Relaxed structures: P-43m Cu3TaS4(110) on Fm-3m ThO2(110)

1 cell of Cu3TaS4(110) on 2 of ThO2(110), with [001] along [001]; the film is strained by +2.6% and +2.6% in the plane and −1.6% along its normal. The learned potential PET-MAD placed the film on the substrate, for up to three pairs of terminations. DFT then relaxed up to 6 Å on each side of the interface, with the rest of the substrate held and the rest of the film rigid, and the same atoms of each slab alone.

The interface (15 Cu, 40 O, 20 S, 5 Ta and 20 Th atoms), relaxed in r2SCAN+rVV10:
100
Lattice="0 5.5896 0 -7.9049 0 0 0 0 51.84" pbc="T T F"
O -3.952 1.472 6.739
O 0 1.472 6.739
O -3.952 4.104 6.742
O 0 4.104 6.742
Th -5.923 2.789 6.845
Th -1.971 2.789 6.845
Th -7.903 5.585 8.516
Th -3.951 5.585 8.516
O -5.926 1.411 8.64
O -1.974 1.411 8.64
O -5.928 4.168 8.642
O -1.976 4.168 8.642
O -3.954 1.395 10.616
O -0.001 1.395 10.616
Th -5.927 2.793 10.634
Th -1.974 2.793 10.634
O -3.953 4.188 10.614
O -0.001 4.188 10.614
Th -3.952 0 12.585
Th 0 0 12.585
O -5.929 1.397 12.585
O -1.976 1.397 12.585
O -5.929 4.192 12.585
O -1.976 4.192 12.585
O -3.952 1.397 14.561
O 0 1.397 14.561
Th -5.929 2.795 14.561
Th -1.976 2.795 14.561
O -3.952 4.192 14.561
O 0 4.192 14.561
Th -3.952 0 16.537
Th 0 0 16.537
O -5.929 1.397 16.537
O -1.976 1.397 16.537
O -5.929 4.192 16.537
O -1.976 4.192 16.537
O -3.952 1.397 18.513
O 0 1.397 18.513
Th -5.929 2.795 18.513
Th -1.976 2.795 18.513
O -3.952 4.192 18.513
O 0 4.192 18.513
Th -7.902 0.003 20.464
O -5.935 1.408 20.475
O -1.969 1.395 20.503
O -5.936 4.2 20.497
O -1.978 4.197 20.471
Th -3.957 5.589 20.462
O -3.946 4.191 22.439
O -7.848 1.369 22.509
O -3.998 1.37 22.461
Th -5.923 2.833 22.528
Th -1.989 2.785 22.517
O -0.034 4.186 22.453
Th -3.927 0.008 24.311
O -1.996 1.304 24.311
O -2.016 4.284 24.308
O -5.942 4.407 24.259
Th -0.087 5.546 24.305
O -5.777 1.495 24.545
Cu -6.322 1.759 26.316
S -0.164 3.212 26.401
S -2.176 0.422 28.128
S -6.325 0.473 28.165
Ta -0.341 1.806 28.17
Cu -0.307 4.613 28.269
Cu -2.339 1.761 30.033
Cu -6.293 1.826 30.081
S -4.301 3.116 30.078
S -0.365 3.104 30.081
S -2.423 0.425 31.948
Ta -4.298 1.761 31.947
S -6.175 0.411 31.951
Cu -4.302 4.558 31.952
Cu -6.267 1.791 33.844
Cu -2.318 1.788 33.844
S -4.288 3.105 33.822
S -0.336 3.107 33.867
S -6.375 0.425 35.74
S -2.222 0.411 35.742
Ta -0.346 1.761 35.738
Cu -0.349 4.558 35.743
Cu -6.271 1.788 37.636
Cu -2.315 1.791 37.635
S -0.336 3.105 37.613
S -4.288 3.107 37.658
S -6.175 0.411 39.533
S -2.423 0.425 39.531
Ta -4.298 1.761 39.529
Cu -4.302 4.558 39.534
Cu -6.328 1.853 41.374
S -4.306 3.109 41.397
Cu -2.338 1.734 41.45
S -0.395 3.091 41.462
S -6.314 0.435 43.211
S -2.148 0.39 43.33
Cu -0.276 4.579 43.264
Ta -0.345 1.783 43.366
Cu -6.11 2.032 44.733
S -7.897 3.241 45.158

The strained slab of P-43m Cu3TaS4(110) alone (15 Cu, 20 S and 5 Ta atoms), relaxed in r2SCAN+rVV10:
40
Lattice="0 5.5896 0 -7.9049 0 0 0 0 32" pbc="T T F"
S -0.078 3.266 6.572
Cu -6.194 2.028 6.941
S -2.198 0.437 8.389
Ta -0.388 1.826 8.383
S -6.356 0.478 8.516
Cu -0.322 4.62 8.47
Cu -2.371 1.773 10.28
S -4.349 3.147 10.341
S -0.431 3.137 10.292
Cu -6.372 1.873 10.359
S -6.219 0.446 12.212
S -2.467 0.46 12.21
Ta -4.343 1.796 12.208
Cu -4.346 4.593 12.213
Cu -6.312 1.826 14.105
Cu -2.363 1.823 14.106
S -4.333 3.14 14.083
S -0.38 3.142 14.128
S -2.267 0.446 16.003
S -6.42 0.46 16.001
Ta -0.391 1.796 15.999
Cu -0.394 4.593 16.004
Cu -6.315 1.823 17.897
Cu -2.359 1.826 17.896
S -4.333 3.142 17.919
S -0.381 3.14 17.874
S -6.219 0.446 19.794
S -2.467 0.46 19.792
Ta -4.343 1.796 19.791
Cu -4.346 4.593 19.795
Cu -6.372 1.888 21.635
Cu -2.382 1.769 21.711
S -4.35 3.144 21.659
S -0.44 3.126 21.724
S -6.358 0.47 23.472
Cu -0.32 4.614 23.526
S -2.193 0.425 23.591
Ta -0.389 1.818 23.627
Cu -6.154 2.067 24.994
S -0.037 3.276 25.42
